Relaxed structures: P63/mmc WSe2(0001) on Cm ScAl3N4(010) [wurtzite (11-20)]

6 cells of WSe2(0001) on 1 of ScAl3N4(010), with [1-100] along [001]; the film is strained by +2.1% and −2.1% in the plane and +0.4% along its normal. The learned potential PET-MAD placed the film on the substrate, for up to three pairs of terminations. DFT then relaxed up to 6 Å on each side of the interface, with the rest of the substrate held and the rest of the film rigid, and the same atoms of each slab alone.

The interface (36 Al, 48 N, 12 Sc, 48 Se and 24 W atoms), relaxed in r2SCAN+rVV10:
168
Lattice="5.592 0 0 0.0003 10.1111 0 0 0 57.6" pbc="T T F"
Sc 2.716 4.989 6.885
N 4.553 9.406 6.966
N 4.642 4.471 7.169
N 2.779 6.927 7.247
Al 3.014 0.13 7.336
N 2.858 1.934 7.252
Al 4.407 7.66 7.37
Al 4.484 2.709 7.463
N 1.727 4.414 8.58
Sc 0.026 10.06 8.561
Al 1.829 2.548 8.707
Al 5.574 5.096 8.659
N 0.002 7.06 8.714
Al 1.869 7.601 8.702
N 2.005 9.515 8.7
N 0.006 2.033 8.757
Sc 2.772 5.04 10.238
N 4.581 9.48 10.238
Al 2.841 0.035 10.306
N 2.82 2.008 10.311
Al 4.686 2.615 10.348
N 4.776 4.523 10.303
N 2.784 7.117 10.326
Al 4.636 7.603 10.332
N 0.002 2.079 11.892
Al 1.863 2.544 11.892
N 1.758 4.414 11.892
Al 0.037 5.108 11.892
N 0.039 7.068 11.892
Al 1.907 7.681 11.892
N 1.998 9.583 11.892
Sc 0.002 10.11 11.892
Al 2.833 0.052 13.493
N 2.835 2.012 13.493
Al 4.702 2.625 13.493
N 4.794 4.527 13.493
Sc 2.797 5.054 13.493
N 2.798 7.134 13.493
Al 4.659 7.6 13.493
N 4.554 9.47 13.493
N 0.002 2.079 15.093
Al 1.863 2.544 15.093
N 1.758 4.414 15.093
Al 0.037 5.108 15.093
N 0.039 7.068 15.093
Al 1.907 7.681 15.093
N 1.998 9.583 15.093
Sc 0.002 10.11 15.093
Al 2.833 0.052 16.694
N 2.835 2.012 16.694
Al 4.702 2.625 16.694
N 4.794 4.527 16.694
Sc 2.797 5.054 16.694
N 2.798 7.134 16.694
Al 4.659 7.6 16.694
N 4.554 9.47 16.694
N 0.002 2.079 18.295
Al 1.863 2.544 18.295
N 1.758 4.414 18.295
Al 0.037 5.108 18.295
N 0.039 7.068 18.295
Al 1.907 7.681 18.295
N 1.998 9.583 18.295
Sc 0.002 10.11 18.295
Al 2.837 0.05 19.896
N 2.824 2.018 19.885
Al 4.693 2.607 19.877
N 4.787 4.517 19.89
Sc 2.792 5.029 19.925
N 2.807 7.107 19.865
Al 4.656 7.612 19.883
N 4.576 9.488 19.936
N 5.569 2.041 21.446
Al 1.821 2.537 21.449
Al 1.895 7.655 21.423
Al 0.029 5.097 21.481
N 0.021 7.066 21.471
N 1.989 9.555 21.465
N 1.765 4.417 21.569
Sc 5.58 10.074 21.612
N 2.784 1.982 23.049
N 2.793 7.058 23.025
Al 2.773 0.028 23.112
Al 4.641 2.534 23.052
N 4.775 4.442 23.076
Al 4.613 7.584 23.091
Sc 2.806 4.984 23.244
N 4.498 9.44 23.241
Al 1.666 7.764 24.303
Al 1.597 2.544 24.4
N 5.543 1.855 24.497
Al 0.191 5.138 24.461
N 0.065 6.939 24.524
N 1.786 9.534 24.557
N 1.734 4.289 24.842
Sc 5.458 10.052 24.952
Se 3.882 0.371 27.642
Se 3.887 3.769 27.631
Se 3.875 7.118 27.645
Se 1.095 2.079 27.65
Se 1.072 5.457 27.665
Se 1.067 8.785 27.671
W 0.175 0.386 29.319
W 2.974 2.078 29.303
W 0.169 3.759 29.313
W 2.958 5.44 29.316
W 0.151 7.12 29.34
W 2.959 8.8 29.316
Se 3.879 0.386 30.968
Se 1.095 2.073 30.974
Se 3.881 3.753 30.976
Se 1.081 5.433 30.992
Se 3.861 7.122 30.993
Se 1.081 8.814 30.989
Se 1.938 0.383 34.327
Se 4.734 2.068 34.327
Se 1.938 3.753 34.327
Se 4.734 5.438 34.327
Se 1.938 7.123 34.327
Se 4.734 8.809 34.327
W 0.057 0.383 35.994
W 2.853 2.068 35.994
W 0.057 3.754 35.994
W 2.853 5.439 35.994
W 0.057 7.124 35.994
W 2.853 8.809 35.994
Se 1.937 0.384 37.661
Se 4.734 2.069 37.661
Se 1.937 3.754 37.661
Se 4.734 5.439 37.661
Se 1.938 7.124 37.661
Se 4.734 8.81 37.661
Se 0.064 0.383 40.896
Se 2.86 2.068 40.896
Se 0.064 3.753 40.896
Se 2.86 5.439 40.896
Se 0.065 7.124 40.896
Se 2.861 8.809 40.896
W 1.945 0.383 42.562
W 4.741 2.068 42.562
W 1.945 3.753 42.562
W 4.741 5.438 42.562
W 1.945 7.123 42.562
W 4.741 8.809 42.562
Se 0.066 0.382 44.229
Se 2.862 2.067 44.229
Se 0.066 3.753 44.229
Se 2.862 5.438 44.229
Se 0.066 7.123 44.229
Se 2.862 8.808 44.229
Se 1.961 0.383 47.552
Se 4.757 2.069 47.552
Se 1.961 3.754 47.552
Se 4.757 5.439 47.552
Se 1.961 7.124 47.552
Se 4.757 8.809 47.552
W 0.079 0.385 49.212
W 2.875 2.07 49.212
W 0.079 3.755 49.212
W 2.875 5.441 49.212
W 0.079 7.126 49.212
W 2.875 8.811 49.212
Se 1.961 0.385 50.876
Se 4.757 2.07 50.876
Se 1.961 3.755 50.876
Se 4.757 5.44 50.876
Se 1.961 7.126 50.876
Se 4.757 8.811 50.876

The strained slab of P63/mmc WSe2(0001) alone (48 Se and 24 W atoms), relaxed in r2SCAN+rVV10:
72
Lattice="5.592 0 0 0.0003 10.1111 0 0 0 38.4" pbc="T T F"
Se 3.897 0.384 7.609
Se 1.102 2.07 7.609
Se 3.897 3.755 7.609
Se 1.102 5.44 7.609
Se 3.897 7.125 7.609
Se 1.102 8.81 7.609
W 0.186 0.384 9.273
W 2.982 2.07 9.273
W 0.186 3.755 9.272
W 2.982 5.44 9.273
W 0.186 7.125 9.272
W 2.982 8.81 9.273
Se 3.898 0.384 10.935
Se 1.101 2.07 10.935
Se 3.898 3.755 10.935
Se 1.101 5.44 10.935
Se 3.898 7.125 10.935
Se 1.102 8.81 10.935
Se 2.004 0.382 14.193
Se 4.8 2.067 14.193
Se 2.004 3.753 14.193
Se 4.8 5.438 14.193
Se 2.004 7.123 14.193
Se 4.8 8.808 14.193
W 0.123 0.383 15.86
W 2.919 2.068 15.86
W 0.123 3.753 15.86
W 2.919 5.439 15.86
W 0.123 7.124 15.86
W 2.92 8.809 15.86
Se 2.003 0.383 17.527
Se 4.8 2.068 17.527
Se 2.003 3.754 17.527
Se 4.8 5.439 17.527
Se 2.004 7.124 17.527
Se 4.8 8.809 17.527
Se 0.13 0.383 20.762
Se 2.926 2.068 20.762
Se 0.13 3.753 20.762
Se 2.926 5.438 20.762
Se 0.131 7.123 20.762
Se 2.927 8.809 20.762
W 2.011 0.382 22.428
W 4.807 2.067 22.428
W 2.011 3.752 22.428
W 4.807 5.438 22.428
W 2.011 7.123 22.428
W 4.807 8.808 22.428
Se 0.132 0.382 24.095
Se 2.928 2.067 24.095
Se 0.132 3.752 24.095
Se 2.928 5.437 24.095
Se 0.132 7.123 24.095
Se 2.928 8.808 24.095
Se 2.027 0.383 27.418
Se 4.823 2.068 27.418
Se 2.027 3.753 27.418
Se 4.823 5.439 27.418
Se 2.027 7.124 27.418
Se 4.823 8.809 27.418
W 0.145 0.385 29.078
W 2.941 2.07 29.078
W 0.145 3.755 29.078
W 2.941 5.44 29.078
W 0.145 7.125 29.078
W 2.941 8.81 29.078
Se 2.027 0.384 30.742
Se 4.823 2.07 30.742
Se 2.027 3.755 30.742
Se 4.823 5.44 30.742
Se 2.027 7.125 30.742
Se 4.823 8.81 30.742
